Relaxed crystal structures

Tb3Dy2S6 (C2/m), relaxed in r2SCAN:
{"group": "C2/m", "cell": {"a": 6.761, "b": 11.701, "c": 6.736, "beta": 109.45}, "sites": [["Tb", "2a", 0, 0, 0], ["Tb", "4g", 0, 0.3373, 0], ["Dy", "4h", 0, 0.1664, 0.5], ["S", "4i", 0.2486, 0, 0.7437], ["S", "8j", 0.249, 0.1675, 0.2499]]}

Tb4GaS3 (Pm-3m), relaxed in r2SCAN:
{"group": "Pm-3m", "cell": {"a": 5.635}, "sites": [["Tb", "1a", 0, 0, 0], ["Tb", "3c", 0, 0.5, 0.5], ["Ga", "1b", 0.5, 0.5, 0.5], ["S", "3d", 0.5, 0, 0]]}

Dy4As3S (I4/mmm), relaxed in r2SCAN:
{"group": "I4/mmm", "cell": {"a": 5.735, "c": 11.456}, "sites": [["Dy", "4c", 0, 0.5, 0], ["Dy", "4e", 0, 0, 0.2498], ["As", "2a", 0, 0, 0], ["As", "4d", 0, 0.5, 0.25], ["S", "2b", 0, 0, 0.5]]}

Dy5SiS5 (C2/m), relaxed in r2SCAN:
{"group": "C2/m", "cell": {"a": 12.52, "b": 5.555, "c": 7.903, "beta": 108.38}, "sites": [["Dy", "2a", 0, 0, 0], ["Dy", "4i", 0.3353, 0, 0.6643], ["Dy", "4i", 0.3398, 0, 0.1753], ["Si", "2b", 0, 0.5, 0], ["S", "2d", 0, 0.5, 0.5], ["S", "4i", 0.1714, 0, 0.333], ["S", "4i", 0.1726, 0, 0.8414]]}

Tb4HgS2 (Cmcm), relaxed in r2SCAN:
{"group": "Cmcm", "cell": {"a": 3.955, "b": 12.931, "c": 13.632}, "sites": [["Tb", "4a", 0, 0, 0], ["Tb", "4c", 0, 0.4344, 0.25], ["Tb", "8f", 0, 0.269, 0.6182], ["Hg", "4c", 0, 0.1118, 0.25], ["S", "8f", 0, 0.3649, 0.0591]]}

Tb4HgS2 (R-3m), relaxed in r2SCAN:
{"group": "R-3m", "cell": {"a": 3.834, "c": 41.551}, "sites": [["Hg", "3a", 0, 0, 0], ["Tb", "6c", 0, 0, 0.3856], ["Tb", "6c", 0, 0, 0.1311], ["S", "6c", 0, 0, 0.2422]]}

TlDy6S4 (Cmcm), relaxed in r2SCAN:
{"group": "Cmcm", "cell": {"a": 3.932, "b": 13.032, "c": 20.003}, "sites": [["Tl", "4c", 0, 0.1633, 0.25], ["Dy", "4a", 0, 0, 0], ["Dy", "4c", 0, 0.8448, 0.25], ["Dy", "8f", 0, 0.271, 0.0836], ["Dy", "8f", 0, 0.4608, 0.6591], ["S", "8f", 0, 0.0942, 0.6213], ["S", "8f", 0, 0.3627, 0.5396]]}

TlDy6S4 (C2/m), relaxed in r2SCAN:
{"group": "C2/m", "cell": {"a": 6.734, "b": 12.228, "c": 6.775, "beta": 109.45}, "sites": [["Tl", "2a", 0, 0, 0], ["S", "4g", 0, 0.3331, 0], ["S", "4h", 0, 0.1606, 0.5], ["Dy", "4i", 0.2699, 0, 0.7353], ["Dy", "8j", 0.2526, 0.1787, 0.2559]]}

Dy5SiS5 (Cm), relaxed in r2SCAN:
{"group": "Cm", "cell": {"a": 6.827, "b": 11.88, "c": 6.799, "beta": 108.92}, "sites": [["Dy", "2a", 0, 0, 0], ["Dy", "4b", -0.0089, 0.3388, 0.0061], ["Dy", "4b", -0.0036, 0.1666, 0.51], ["Si", "2a", 0.2499, 0, 0.7455], ["S", "2a", 0.7537, 0, 0.2541], ["S", "4b", 0.2367, 0.1719, 0.2511], ["S", "4b", 0.7515, 0.1702, 0.7633]]}

TbDy (P-6m2), relaxed in r2SCAN:
{"group": "P-6m2", "cell": {"a": 3.62, "c": 5.702}, "sites": [["Tb", "1a", 0, 0, 0], ["Dy", "1d", "1/3", "2/3", 0.5]]}
